Relaxed structures from a DFT study of the 180° domain wall on (11-20) in wurtzite Al0.792B0.208N

They can include metastable forms and reference structures, such as a clean host or a free molecule. Learned potentials proposed many of the starting structures, and made any amorphous part.

The alloy with the wall at one place (Al95B25N120), relaxed in r2SCAN+rVV10:
240
Lattice="9.6233 0 -0.0141 0 10.3903 -0.0085 -0.0333 2.5783 22.6448" pbc="T T T"
Al 9.319 2.843 0.742
N 2.889 2.807 0.809
N 5.005 4.311 0.817
Al 2.261 4.531 0.785
N 0.324 4.584 0.805
N 2.873 8.014 0.793
Al 4.822 8.108 0.784
N 0.336 9.732 0.795
Al 2.225 9.736 0.796
B 4.497 2.673 0.862
N 7.482 2.875 0.856
Al 6.888 4.553 0.908
Al 9.2 8.107 0.872
N 5.147 9.947 0.931
B 6.739 9.869 0.911
N 7.257 8.086 0.968
N 7.424 10.588 2.108
N 4.939 1.877 2.208
Al 6.805 1.971 2.249
Al 9.29 10.586 2.204
B 4.49 0.27 2.253
N 0.321 1.928 2.264
Al 2.213 1.95 2.285
Al 4.628 5.411 2.314
N 2.769 5.463 2.299
Al 9.261 5.501 2.283
Al 2.122 7.183 2.302
N 2.881 10.586 2.317
N 7.353 5.566 2.429
N 5.306 7.17 2.362
B 6.895 7.181 2.378
N 0.236 7.265 2.404
N 7.603 7.951 3.644
N 5.03 9.883 3.6
Al 9.271 2.879 3.706
N 7.36 3.046 3.747
N 0.285 4.585 3.746
B 9.346 8.007 3.7
N 0.196 9.563 3.725
Al 6.919 9.715 3.667
N 2.694 2.886 3.833
Al 4.548 2.85 3.787
B 6.831 4.645 3.843
Al 2.12 4.66 3.822
Al 4.531 8.083 3.817
Al 2.096 9.679 3.816
N 5.228 4.626 3.916
N 2.679 7.932 3.929
N 0.297 7.272 5.043
N 7.404 5.351 5.135
N 0.195 1.96 5.233
Al 9.317 5.494 5.183
N 7.474 10.586 5.245
Al 9.347 10.555 5.228
Al 2.065 1.938 5.293
N 5.059 1.936 5.319
Al 6.915 2.001 5.27
N 2.604 5.726 5.346
Al 7.042 7.173 5.257
B 2.083 7.302 5.25
Al 4.462 10.563 5.268
Al 4.484 5.617 5.412
N 2.575 10.522 5.419
N 5.169 7.368 5.466
N 2.395 8.116 6.576
Al 9.565 8.012 6.729
B 2.032 9.689 6.694
Al 4.481 2.826 6.816
N 2.635 2.874 6.767
N 7.426 2.881 6.827
Al 9.299 2.862 6.752
N 0.245 4.631 6.756
Al 2.104 4.64 6.806
Al 6.848 4.646 6.78
B 5.002 8.091 6.791
N 5.098 9.589 6.762
Al 6.988 9.685 6.816
N 0.42 9.797 6.774
N 7.623 7.917 6.915
N 4.933 4.667 6.996
B 6.909 7.17 8.146
N 5.361 7.436 8.087
N 2.608 10.492 8.098
N 7.454 5.658 8.221
Al 2.261 7.176 8.198
N 5.037 1.909 8.325
Al 6.915 1.939 8.336
N 0.246 1.983 8.285
Al 2.098 1.952 8.261
B 4.311 5.028 8.333
Al 9.346 5.496 8.275
N 0.398 7.166 8.326
Al 4.479 10.53 8.29
Al 9.39 10.595 8.296
N 2.829 5.308 8.439
N 7.505 10.567 8.352
N 5.027 4.584 9.574
Al 6.881 4.641 9.663
Al 4.672 8.06 9.726
N 7.483 2.898 9.846
Al 9.377 2.876 9.799
N 2.619 3.011 9.781
N 0.495 4.602 9.773
B 2.136 4.556 9.81
N 7.384 7.854 9.799
N 2.827 7.984 9.766
Al 9.288 7.98 9.799
Al 2.176 9.711 9.755
Al 4.478 2.786 9.862
N 0.307 9.721 9.861
Al 6.897 9.715 9.917
N 5.031 9.905 10.004
B 6.831 6.941 10.879
N 2.676 5.322 11.132
Al 4.576 5.388 11.188
Al 9.368 5.462 11.248
N 7.423 5.599 11.163
Al 2.133 7.112 11.245
N 5.35 7.087 11.183
N 2.845 10.685 11.211
N 0.286 1.971 11.29
Al 2.172 2.006 11.283
N 0.275 7.178 11.338
Al 9.39 10.644 11.349
B 4.456 10.669 11.329
Al 6.875 1.927 11.355
N 7.525 10.596 11.401
N 4.981 1.89 11.451
N 4.7 9.836 12.69
N 4.764 4.382 12.806
Al 2.821 4.507 12.833
Al 5.414 8.062 12.811
Al 0.349 2.807 12.922
N 2.202 2.835 12.907
B 5.255 2.822 12.925
N 6.869 2.882 12.948
N 9.339 4.544 12.85
Al 7.453 4.681 12.853
N 2.238 8.033 12.862
Al 2.781 9.77 12.856
Al 0.324 8.08 12.968
Al 7.698 9.717 13.039
N 9.588 9.886 13.044
N 7.255 7.971 13.089
N 4.696 2.07 14.211
N 2.207 5.447 14.3
Al 0.328 5.495 14.348
Al 5.245 5.485 14.327
N 4.621 7.22 14.302
Al 5.242 10.664 14.289
N 9.49 1.753 14.381
Al 7.617 1.927 14.412
Al 2.802 1.954 14.366
N 7.116 5.712 14.386
Al 2.768 7.2 14.398
B 7.685 7.316 14.398
B 0.428 10.578 14.371
N 2.05 10.611 14.416
N 9.367 7.277 14.552
N 7.089 10.553 14.559
N 7.118 8.184 15.703
N 9.434 9.669 15.721
Al 5.22 8.127 15.814
B 7.642 9.717 15.782
N 4.54 9.838 15.801
Al 0.416 2.777 15.877
N 2.288 2.84 15.926
Al 5.193 2.871 15.882
N 7.056 2.892 15.881
N 4.632 4.644 15.874
N 9.499 4.556 15.852
Al 2.771 4.656 15.885
Al 7.628 4.653 15.851
B 0.322 8.056 15.861
Al 2.696 9.713 15.931
N 2.093 7.956 16.008
N 9.442 7.339 17.173
N 7.079 10.479 17.16
N 7.012 5.523 17.348
Al 0.422 5.564 17.326
Al 7.582 7.274 17.26
Al 5.143 5.591 17.375
N 2.319 5.73 17.412
B 2.778 7.32 17.387
Al 0.365 10.538 17.351
Al 5.174 10.566 17.392
Al 7.59 12.3 17.352
N 9.461 12.304 17.36
N 4.496 7.387 17.453
Al 2.81 12.313 17.453
N 4.677 12.365 17.469
N 2.3 10.503 17.581
N 2.313 8.143 18.718
Al 7.574 4.572 18.845
N 9.44 4.62 18.807
B 5.153 8.023 18.807
N 6.752 8.009 18.793
Al 0.423 8.067 18.787
Al 7.501 9.708 18.8
Al 0.352 2.827 18.908
N 7.036 2.801 18.917
N 2.248 2.883 18.916
Al 2.795 4.659 18.904
B 2.8 9.699 18.879
N 9.336 9.739 18.869
N 4.689 4.734 18.993
N 4.596 9.605 19.033
Al 5.191 2.885 19.073
B 5.322 5.654 19.969
N 4.717 7.055 20.132
N 2.274 10.502 20.191
N 6.763 5.447 20.307
Al 2.823 7.164 20.254
Al 7.491 7.173 20.341
N 9.37 7.177 20.275
N 6.737 10.503 20.324
Al 0.35 5.42 20.41
N 2.214 5.446 20.441
B 5.278 10.144 20.36
Al 0.364 10.597 20.382
Al 2.885 12.327 20.431
N 9.308 12.302 20.383
Al 7.405 12.279 20.499
N 4.681 12.61 20.72
N 4.743 9.704 21.691
Al 2.984 4.47 21.846
N 9.196 4.525 21.777
Al 5.101 7.827 21.824
Al 0.321 8.047 21.845
N 2.265 8.009 21.8
Al 2.852 9.732 21.79
Al 0.285 2.848 21.867
N 2.16 2.83 21.856
Al 7.138 4.522 21.932
N 6.971 7.956 21.92
Al 7.371 9.729 21.941
N 9.296 9.765 21.893
N 6.84 2.662 22.117
B 5.213 2.881 22.066
N 4.836 4.42 22.204

The alloy with the wall at one place (Al95B25N120), relaxed in r2SCAN+rVV10:
240
Lattice="9.6233 0 0 0 10.3903 0 0.0513 2.6358 22.6611" pbc="T T T"
N 5.077 9.889 0.645
N 5.009 4.349 0.695
Al 2.248 4.535 0.725
Al 6.907 4.579 0.73
N 7.318 7.867 0.702
Al 4.547 8.126 0.704
N 2.879 2.818 0.85
B 4.503 2.807 0.832
Al 9.37 2.821 0.829
N 7.524 2.889 0.822
N 0.336 4.577 0.82
N 2.62 8.037 0.776
Al 9.203 8.068 0.848
Al 6.957 9.719 0.84
Al 2.062 9.779 0.844
N 0.098 9.859 0.933
B 6.777 7.054 1.883
Al 4.593 0.31 2.232
N 5.065 2.111 2.151
Al 4.564 5.427 2.224
N 2.722 5.496 2.226
N 7.384 5.679 2.181
N 5.286 7.194 2.187
N 0.245 1.746 2.294
Al 2.141 1.933 2.317
Al 6.946 1.97 2.284
Al 9.293 5.552 2.269
Al 2.067 7.216 2.337
N 2.755 10.589 2.349
B 9.268 10.57 2.311
N 0.193 7.326 2.428
N 7.622 10.571 2.427
B 9.26 8.232 3.64
N 0.217 9.72 3.584
N 0.272 4.596 3.732
N 5.379 9.84 3.742
Al 9.346 2.82 3.771
N 2.686 2.881 3.824
Al 4.553 2.903 3.825
N 7.475 2.925 3.778
Al 2.144 4.67 3.787
Al 6.934 4.712 3.777
Al 4.662 8.106 3.779
N 7.686 8.312 3.754
Al 2.091 9.705 3.828
B 7.07 9.781 3.765
N 5.073 4.695 3.858
N 2.767 7.983 3.882
N 0.502 7.36 5.101
Al 9.449 5.586 5.242
B 2.149 7.297 5.178
Al 7.047 7.364 5.232
N 7.471 10.563 5.17
Al 9.366 10.571 5.215
N 0.282 1.955 5.293
Al 2.157 1.962 5.348
Al 6.968 1.985 5.299
N 7.561 5.582 5.261
N 2.631 5.749 5.279
N 5.107 2.013 5.403
Al 4.515 5.658 5.388
N 5.148 7.424 5.439
N 2.702 10.546 5.389
Al 4.595 10.604 5.35
N 2.804 8.183 6.579
B 4.471 8.082 6.729
Al 9.542 8.076 6.726
B 2.216 9.742 6.664
N 0.611 9.792 6.74
N 2.759 2.924 6.796
N 7.505 2.9 6.844
Al 9.388 2.881 6.821
N 0.341 4.641 6.777
Al 2.195 4.692 6.8
Al 6.939 4.688 6.795
N 7.677 8.107 6.798
Al 6.931 9.769 6.818
Al 4.602 2.969 6.999
N 5.07 4.795 6.955
N 5.028 9.651 6.985
N 2.842 10.481 8.044
N 4.936 7.23 8.056
N 2.957 5.522 8.25
B 4.54 5.662 8.226
N 0.465 7.174 8.23
Al 2.361 7.248 8.178
Al 6.913 7.219 8.208
B 4.317 10.205 8.211
Al 9.489 10.644 8.232
N 7.598 10.686 8.247
N 0.415 1.97 8.284
Al 2.32 1.955 8.284
N 7.518 5.523 8.284
Al 9.369 5.498 8.303
Al 6.93 1.978 8.359
N 5.079 2.205 8.629
N 4.969 5.078 9.71
N 4.651 9.914 9.67
Al 0.511 8.042 9.846
Al 5.088 8.099 9.755
N 6.987 8.131 9.833
Al 0.415 2.879 9.89
N 2.334 2.91 9.876
Al 7.393 4.545 9.858
Al 3.117 4.607 9.859
N 9.36 4.554 9.879
N 2.413 8.066 9.862
Al 2.746 9.844 9.864
Al 7.668 9.828 9.9
N 9.566 9.774 9.879
B 5.48 2.505 10.021
N 6.993 2.676 10.13
B 5.445 5.794 10.903
N 4.807 2.151 11.334
Al 0.444 5.412 11.334
N 2.32 5.406 11.345
N 6.882 5.589 11.308
N 4.787 7.1 11.341
N 9.484 7.187 11.331
Al 5.329 10.707 11.327
B 7.634 1.985 11.444
N 9.231 2.024 11.368
Al 2.92 2.058 11.375
Al 2.885 7.143 11.388
Al 7.638 7.284 11.351
Al 0.302 10.701 11.444
N 2.202 10.728 11.391
N 7.217 10.716 11.523
N 6.993 2.781 12.719
B 5.345 2.894 12.785
Al 7.482 4.633 12.794
N 9.383 4.571 12.842
N 4.631 9.765 12.772
Al 0.378 2.826 12.87
N 2.232 2.84 12.901
N 4.832 4.336 12.909
Al 2.976 4.545 12.867
N 2.192 8.046 12.867
Al 0.309 8.096 12.894
Al 5.367 8.061 12.879
Al 2.766 9.79 12.911
N 7.265 8.214 12.986
B 7.744 9.816 13.017
N 9.388 9.899 13.074
N 4.742 2.031 14.135
N 7.09 10.548 14.22
Al 7.648 1.924 14.267
Al 0.382 5.461 14.33
Al 5.285 5.452 14.325
N 7.157 5.709 14.331
Al 5.227 10.65 14.303
N 9.561 1.79 14.379
Al 2.854 1.928 14.388
N 2.275 5.472 14.374
N 4.668 7.216 14.371
N 9.326 7.207 14.399
Al 2.83 7.259 14.41
B 7.722 7.257 14.389
B 0.39 10.65 14.428
N 2.182 10.559 14.537
N 7.133 8.004 15.682
N 9.492 9.922 15.715
Al 5.192 2.791 15.817
N 7.067 2.821 15.802
N 9.527 4.526 15.848
Al 7.653 4.622 15.824
Al 0.444 8.161 15.826
Al 7.63 9.786 15.822
Al 0.502 2.767 15.89
Al 2.876 4.566 15.893
N 4.736 4.605 15.906
Al 5.243 8.142 15.875
N 2.351 8.319 15.943
B 2.83 9.886 15.91
N 2.425 2.724 16.049
N 4.572 9.928 15.97
N 2.345 10.713 17.237
Al 0.441 5.489 17.338
N 2.309 5.543 17.348
Al 7.618 7.268 17.325
N 9.491 7.254 17.338
Al 0.437 10.665 17.309
B 2.937 12.262 17.331
Al 5.284 5.519 17.422
N 7.138 5.489 17.382
Al 2.908 7.294 17.444
B 5.192 10.591 17.386
N 4.588 12.141 17.394
Al 7.586 12.325 17.37
N 9.44 12.366 17.389
N 4.8 7.356 17.522
N 6.892 10.545 17.471
N 2.399 2.723 18.717
N 4.758 9.754 18.718
Al 2.846 4.597 18.838
B 5.278 8.206 18.771
N 6.927 8.273 18.823
B 7.56 9.745 18.846
Al 2.891 9.803 18.815
N 9.215 9.782 18.782
Al 0.492 2.825 18.86
Al 5.185 2.811 18.9
N 7.046 2.843 18.872
N 4.683 4.58 18.884
Al 7.674 4.598 18.901
N 9.569 4.599 18.889
Al 0.413 8.089 18.874
N 2.29 8.032 19.029
N 4.564 7.335 20.174
N 9.414 7.223 20.349
B 2.906 7.272 20.298
Al 7.577 7.324 20.327
Al 0.276 10.639 20.336
N 2.177 10.655 20.315
Al 0.513 5.532 20.387
Al 5.168 5.513 20.4
N 7.025 5.567 20.365
N 2.417 5.654 20.386
N 7.197 10.474 20.386
Al 5.328 10.632 20.356
Al 7.596 12.338 20.393
Al 2.879 12.38 20.41
N 9.447 12.409 20.404
N 4.773 12.466 20.593
N 2.345 7.959 21.672
N 9.475 4.653 21.846
Al 0.414 8.058 21.835
Al 5.144 8.078 21.778
B 7.69 9.686 21.786
Al 2.785 9.755 21.799
N 4.63 9.801 21.818
Al 0.35 2.927 21.902
N 2.219 2.91 21.869
B 5.363 2.927 21.943
N 6.977 2.89 21.873
Al 2.946 4.594 21.885
Al 7.558 4.644 21.863
N 7.08 8.268 21.851
N 9.303 9.764 21.878
N 4.829 4.508 22.024

The alloy with the wall at one place (Al95B25N120), relaxed in r2SCAN+rVV10:
240
Lattice="9.6233 0 0 0 10.3903 0 0.0513 2.6358 22.6611" pbc="T T T"
N 5.096 9.896 0.64
N 5.034 4.365 0.707
Al 2.286 4.543 0.732
N 7.372 7.902 0.73
Al 4.608 8.122 0.739
N 2.899 2.827 0.847
B 4.53 2.815 0.824
Al 9.388 2.836 0.838
N 7.547 2.928 0.826
N 0.374 4.578 0.83
Al 6.934 4.63 0.785
N 2.666 8.05 0.79
Al 6.975 9.726 0.822
Al 2.097 9.781 0.845
Al 9.241 8.089 0.857
N 0.141 9.869 0.94
N 5.078 2.112 2.12
B 6.91 7.213 2.145
Al 4.59 0.32 2.208
N 2.755 5.506 2.224
Al 4.604 5.464 2.227
N 7.422 5.701 2.244
N 5.315 7.225 2.239
N 0.246 1.736 2.288
Al 2.136 1.936 2.294
Al 6.953 1.972 2.252
Al 9.309 5.542 2.271
Al 2.096 7.213 2.326
B 9.272 10.555 2.3
N 0.233 7.308 2.409
N 2.757 10.6 2.35
N 7.618 10.567 2.393
N 7.587 8.176 3.555
B 9.313 8.15 3.624
N 0.187 9.683 3.569
N 7.476 2.91 3.744
N 0.277 4.586 3.728
N 5.356 9.841 3.697
B 7.013 9.772 3.679
Al 9.337 2.817 3.751
N 2.673 2.885 3.79
Al 4.539 2.906 3.758
Al 2.142 4.673 3.764
N 5.072 4.685 3.847
Al 6.936 4.689 3.777
Al 4.625 8.117 3.764
Al 2.062 9.708 3.81
N 2.742 7.997 3.876
N 0.42 7.377 5.035
N 7.45 10.495 5.065
Al 6.949 1.948 5.231
Al 9.414 5.58 5.217
N 2.608 5.763 5.247
B 2.147 7.317 5.167
Al 7 7.324 5.179
Al 9.343 10.55 5.184
N 0.25 1.932 5.262
Al 2.115 1.95 5.29
N 5.085 1.993 5.294
N 7.537 5.563 5.261
Al 4.546 10.601 5.294
Al 4.497 5.658 5.358
N 5.115 7.415 5.398
N 2.66 10.541 5.371
N 2.733 8.154 6.543
N 2.682 2.922 6.729
N 7.486 2.887 6.746
N 0.31 4.648 6.739
Al 2.158 4.698 6.741
B 4.463 8.07 6.687
N 7.619 8.071 6.739
Al 9.482 8.078 6.687
B 2.177 9.722 6.651
Al 6.879 9.734 6.698
N 0.564 9.793 6.72
Al 9.368 2.877 6.778
Al 4.528 2.971 6.818
Al 6.936 4.669 6.789
N 5.042 4.783 6.921
N 4.976 9.624 6.882
N 4.933 7.213 7.991
N 2.816 10.426 8.055
N 7.545 10.688 8.1
Al 2.261 1.911 8.211
N 2.891 5.522 8.214
B 4.473 5.629 8.191
N 0.37 7.203 8.229
Al 6.881 7.176 8.203
Al 2.231 7.252 8.166
B 4.319 10.172 8.159
Al 9.409 10.645 8.218
N 0.376 1.998 8.296
Al 6.865 2.019 8.259
N 5.019 2.113 8.336
N 7.552 5.455 8.326
Al 9.406 5.455 8.314
N 4.976 9.811 9.477
B 4.459 2.407 9.642
N 4.991 5.206 9.631
Al 6.869 9.858 9.615
N 2.972 2.742 9.745
Al 2.435 4.555 9.743
Al 4.545 8.015 9.669
Al 9.34 2.842 9.841
N 0.499 4.546 9.8
Al 6.755 4.646 9.824
N 2.706 8.037 9.777
N 7.45 8.098 9.763
Al 9.347 8.058 9.755
N 0.253 9.821 9.816
Al 2.124 9.776 9.777
N 7.42 2.859 9.864
B 6.659 1.882 10.746
N 5.195 2.044 10.837
B 4.457 5.851 10.82
N 7.215 10.951 11.038
Al 4.679 10.698 11.204
N 0.331 1.955 11.318
Al 2.225 1.97 11.285
Al 9.389 5.393 11.276
N 3.047 5.524 11.26
N 7.525 5.464 11.28
N 0.291 7.141 11.269
Al 2.176 7.179 11.31
N 5.091 7.15 11.305
Al 7.037 7.202 11.333
N 2.761 10.641 11.269
Al 9.072 10.727 11.311
Al 0.481 2.824 12.923
N 2.351 2.875 12.91
Al 3.139 4.547 12.869
N 9.461 4.521 12.908
Al 7.528 4.603 12.899
Al 0.272 8.093 12.864
N 2.174 8.102 12.931
Al 5.258 8.092 12.946
Al 2.778 9.817 12.927
N 4.657 9.81 12.883
N 9.152 9.755 12.878
N 6.955 2.889 13.097
N 4.945 4.365 13.102
N 7.189 8.113 13.081
B 7.794 9.51 13.32
B 5.546 3.069 13.368
N 4.82 2.067 14.31
Al 0.451 5.465 14.34
N 7.15 10.471 14.297
Al 7.746 1.868 14.361
Al 2.943 2 14.419
N 2.34 5.477 14.365
N 7.216 5.718 14.428
N 9.356 7.214 14.416
Al 2.85 7.274 14.429
Al 5.3 10.669 14.358
N 0.048 1.786 14.455
Al 5.357 5.513 14.455
N 4.68 7.236 14.457
B 7.741 7.201 14.467
N 2.199 10.632 14.597
B 0.653 10.814 14.739
N 7.189 8.015 15.76
Al 0.501 8.169 15.842
N 9.587 9.959 15.779
N 7.154 2.783 15.927
N 9.591 4.55 15.883
Al 2.94 4.594 15.916
Al 7.716 4.597 15.887
Al 5.293 8.171 15.937
Al 7.698 9.791 15.935
Al 0.575 2.813 15.97
Al 5.282 2.804 15.982
N 4.8 4.617 16
N 2.403 8.346 15.979
B 2.92 9.893 15.999
N 4.608 9.952 16.032
N 2.485 2.753 16.097
N 2.408 10.729 17.292
Al 0.494 5.513 17.371
N 7.197 5.496 17.433
N 2.359 5.566 17.369
Al 7.672 7.272 17.391
N 9.545 7.279 17.365
Al 0.51 10.676 17.41
B 2.992 12.289 17.394
Al 5.345 5.544 17.493
Al 2.959 7.311 17.476
B 5.236 10.606 17.459
N 6.946 10.554 17.546
N 4.637 12.152 17.485
Al 7.662 12.321 17.471
N 9.514 12.373 17.45
N 4.849 7.374 17.573
N 2.449 2.742 18.752
B 5.32 8.213 18.832
N 4.806 9.767 18.77
N 9.261 9.79 18.837
Al 0.548 2.847 18.915
N 7.098 2.865 18.937
Al 2.893 4.619 18.863
N 4.727 4.597 18.935
N 9.623 4.616 18.919
Al 0.462 8.102 18.91
N 6.972 8.285 18.88
Al 2.944 9.813 18.869
B 7.596 9.758 18.921
Al 5.241 2.836 18.969
Al 7.729 4.615 18.951
N 2.336 8.049 19.057
N 4.61 7.357 20.203
B 2.945 7.291 20.327
N 2.217 10.671 20.348
Al 5.211 5.539 20.438
Al 0.556 5.551 20.417
N 7.064 5.595 20.393
N 2.456 5.676 20.402
N 9.456 7.237 20.377
Al 7.622 7.347 20.382
N 7.238 10.496 20.422
Al 0.317 10.65 20.387
Al 5.374 10.652 20.399
Al 2.923 12.392 20.442
Al 7.644 12.351 20.442
N 9.49 12.419 20.44
N 4.809 12.48 20.631
N 2.383 7.976 21.688
Al 5.191 8.095 21.81
Al 2.831 9.767 21.828
N 4.671 9.812 21.845
Al 0.387 2.948 21.928
N 2.253 2.929 21.882
N 7.003 2.921 21.888
Al 2.978 4.609 21.891
Al 7.586 4.669 21.884
N 9.502 4.665 21.86
Al 0.454 8.073 21.861
N 7.119 8.292 21.898
B 7.717 9.712 21.881
N 9.346 9.772 21.914
B 5.387 2.938 21.956
N 4.857 4.529 22.037

The alloy with the wall at one place (Al95B25N120), relaxed in r2SCAN+rVV10:
240
Lattice="9.6233 0 0 0 10.3903 0 0.0513 2.6358 22.6611" pbc="T T T"
N 5.031 4.352 0.696
Al 2.266 4.538 0.725
Al 6.931 4.587 0.744
N 7.344 7.875 0.717
Al 4.569 8.133 0.716
N 5.099 9.894 0.652
B 4.525 2.81 0.835
Al 9.389 2.827 0.836
N 7.544 2.895 0.829
N 0.354 4.583 0.821
N 2.641 8.045 0.781
Al 6.978 9.723 0.848
N 2.897 2.822 0.855
Al 9.225 8.076 0.851
Al 2.08 9.784 0.853
N 0.118 9.867 0.94
B 6.807 7.08 1.919
N 5.079 2.115 2.149
Al 4.604 0.318 2.232
Al 4.579 5.437 2.211
N 2.734 5.504 2.223
N 7.399 5.686 2.196
N 5.3 7.203 2.199
N 0.255 1.752 2.304
Al 2.148 1.938 2.32
Al 6.959 1.975 2.289
Al 9.303 5.559 2.267
Al 2.077 7.224 2.337
B 9.277 10.576 2.321
N 0.207 7.332 2.433
N 2.766 10.596 2.36
N 7.634 10.577 2.431
N 0.217 9.727 3.596
N 0.266 4.606 3.734
B 9.271 8.23 3.652
N 7.679 8.304 3.735
N 5.38 9.85 3.738
Al 9.346 2.827 3.78
N 2.686 2.888 3.826
Al 4.555 2.903 3.813
N 7.479 2.927 3.785
Al 2.135 4.673 3.771
N 5.08 4.691 3.836
Al 6.943 4.711 3.783
Al 4.654 8.125 3.765
Al 2.087 9.718 3.839
B 7.074 9.787 3.762
N 2.76 7.997 3.884
N 0.481 7.385 5.101
Al 9.429 5.605 5.236
B 2.138 7.315 5.179
Al 7.026 7.37 5.223
N 7.472 10.562 5.163
Al 9.368 10.584 5.232
N 0.28 1.966 5.303
Al 6.971 1.989 5.314
N 7.543 5.59 5.275
Al 4.499 5.671 5.314
N 2.617 5.757 5.255
Al 4.584 10.609 5.346
Al 2.15 1.966 5.353
N 5.103 2.016 5.386
N 5.124 7.427 5.416
N 2.691 10.552 5.41
N 2.775 8.173 6.58
B 4.449 8.097 6.683
Al 9.5 8.106 6.728
B 2.206 9.751 6.694
N 2.733 2.933 6.796
N 7.508 2.904 6.846
Al 9.395 2.89 6.836
N 0.316 4.671 6.767
Al 2.164 4.693 6.756
Al 6.952 4.684 6.816
N 7.639 8.1 6.787
N 0.59 9.822 6.777
Al 6.923 9.779 6.809
N 5.041 4.824 6.897
N 5.006 9.613 6.945
Al 4.582 2.975 6.964
B 4.412 5.708 7.954
N 4.958 7.148 8.051
N 2.867 10.447 8.111
N 2.935 5.558 8.207
Al 6.904 7.198 8.228
Al 2.225 7.288 8.196
B 4.343 10.135 8.228
N 0.445 2.025 8.347
Al 2.361 1.96 8.325
Al 9.386 5.487 8.337
N 0.37 7.229 8.276
N 7.563 10.723 8.252
Al 9.443 10.684 8.296
Al 6.895 2.068 8.444
N 7.518 5.458 8.376
N 5.101 2.344 8.595
N 4.999 9.828 9.552
Al 4.545 7.937 9.746
N 2.971 2.855 9.849
N 0.49 4.63 9.805
Al 2.424 4.629 9.779
N 2.71 8.048 9.796
N 7.441 8.111 9.751
Al 9.343 8.078 9.814
Al 2.173 9.795 9.836
Al 6.913 9.892 9.788
Al 9.418 2.886 9.879
B 4.579 3.032 9.889
Al 6.83 4.579 9.89
N 0.29 9.838 9.89
N 7.527 2.81 10.05
N 4.977 4.568 10.046
Al 4.635 10.808 11.205
Al 2.258 2.039 11.346
B 4.519 5.388 11.279
N 2.93 5.492 11.342
N 7.598 5.517 11.317
Al 9.437 5.463 11.334
N 5.086 6.939 11.266
Al 2.174 7.202 11.346
Al 6.947 7.241 11.325
N 0.417 2.005 11.355
B 6.894 2.091 11.36
N 5.215 2.238 11.374
N 0.303 7.255 11.394
N 2.778 10.674 11.352
Al 9.26 10.733 11.433
N 7.325 10.857 11.41
N 5.22 9.761 12.617
N 7.511 2.816 12.686
B 4.593 2.994 12.69
N 5.053 4.545 12.729
Al 6.977 4.597 12.738
Al 4.633 8.029 12.731
N 7.405 8.415 12.667
N 3.002 2.897 12.809
N 0.411 4.527 12.814
Al 2.332 4.605 12.826
N 2.724 8.098 12.828
B 6.777 9.809 12.769
Al 9.396 2.795 12.863
Al 9.211 8.197 12.867
Al 2.22 9.842 12.944
N 0.309 9.934 13.067
Al 6.897 1.958 14.175
N 4.947 2.149 14.168
N 6.937 10.532 14.192
N 0.26 1.776 14.342
Al 4.937 10.574 14.312
B 0.131 10.724 14.338
Al 2.949 1.96 14.403
Al 0.422 5.474 14.37
Al 5.23 5.519 14.359
N 7.172 5.648 14.374
N 9.284 7.168 14.435
N 4.712 7.259 14.428
N 2.306 5.54 14.453
Al 2.873 7.296 14.462
N 2.954 10.522 14.518
B 7.778 7.023 14.667
N 9.487 9.953 15.634
N 7.186 7.946 15.713
Al 7.599 9.792 15.727
N 7.058 2.794 15.842
Al 0.48 8.195 15.802
Al 0.569 2.752 15.867
Al 5.176 2.832 15.937
Al 7.682 4.546 15.853
N 9.552 4.507 15.851
Al 2.903 4.593 15.923
N 4.754 4.641 15.92
Al 5.316 8.113 15.92
B 3.066 9.891 15.947
N 2.382 8.347 15.96
N 2.508 2.748 16.058
N 4.707 9.869 16.133
N 2.41 10.728 17.226
Al 0.47 5.486 17.345
N 9.543 7.266 17.326
Al 0.488 10.667 17.259
N 2.333 5.546 17.379
Al 5.326 5.525 17.45
N 7.183 5.475 17.392
Al 7.675 7.257 17.38
B 5.284 10.536 17.443
N 4.626 12.142 17.446
B 2.993 12.261 17.363
Al 7.636 12.296 17.371
N 9.491 12.365 17.372
Al 2.938 7.297 17.456
N 6.956 10.515 17.489
N 4.833 7.34 17.559
N 2.432 2.725 18.73
B 5.307 8.192 18.813
N 6.972 8.264 18.842
N 4.811 9.743 18.773
B 7.611 9.738 18.822
Al 2.938 9.813 18.821
N 9.268 9.785 18.758
Al 0.527 2.821 18.855
Al 5.233 2.806 18.933
N 7.092 2.827 18.878
Al 2.882 4.595 18.857
N 4.722 4.572 18.898
Al 7.71 4.585 18.917
N 9.601 4.597 18.895
Al 0.461 8.095 18.873
N 2.333 8.041 19.039
N 4.603 7.335 20.189
N 9.451 7.227 20.346
B 2.938 7.278 20.308
Al 7.615 7.322 20.346
Al 0.311 10.64 20.329
N 2.212 10.658 20.319
Al 0.546 5.534 20.393
Al 5.2 5.513 20.414
N 7.057 5.565 20.373
N 2.45 5.658 20.396
N 7.242 10.476 20.405
Al 5.373 10.632 20.387
Al 7.637 12.334 20.406
Al 2.909 12.381 20.423
N 9.485 12.411 20.404
N 4.805 12.466 20.616
N 2.373 7.963 21.676
Al 0.442 8.064 21.836
Al 5.177 8.081 21.79
B 7.723 9.691 21.788
Al 2.814 9.759 21.806
N 4.659 9.801 21.839
Al 0.377 2.931 21.907
N 2.246 2.914 21.878
N 7.005 2.892 21.88
Al 2.971 4.597 21.894
Al 7.584 4.644 21.874
N 9.501 4.658 21.853
N 7.113 8.27 21.863
N 9.337 9.77 21.88
B 5.388 2.925 21.952
N 4.854 4.512 22.032
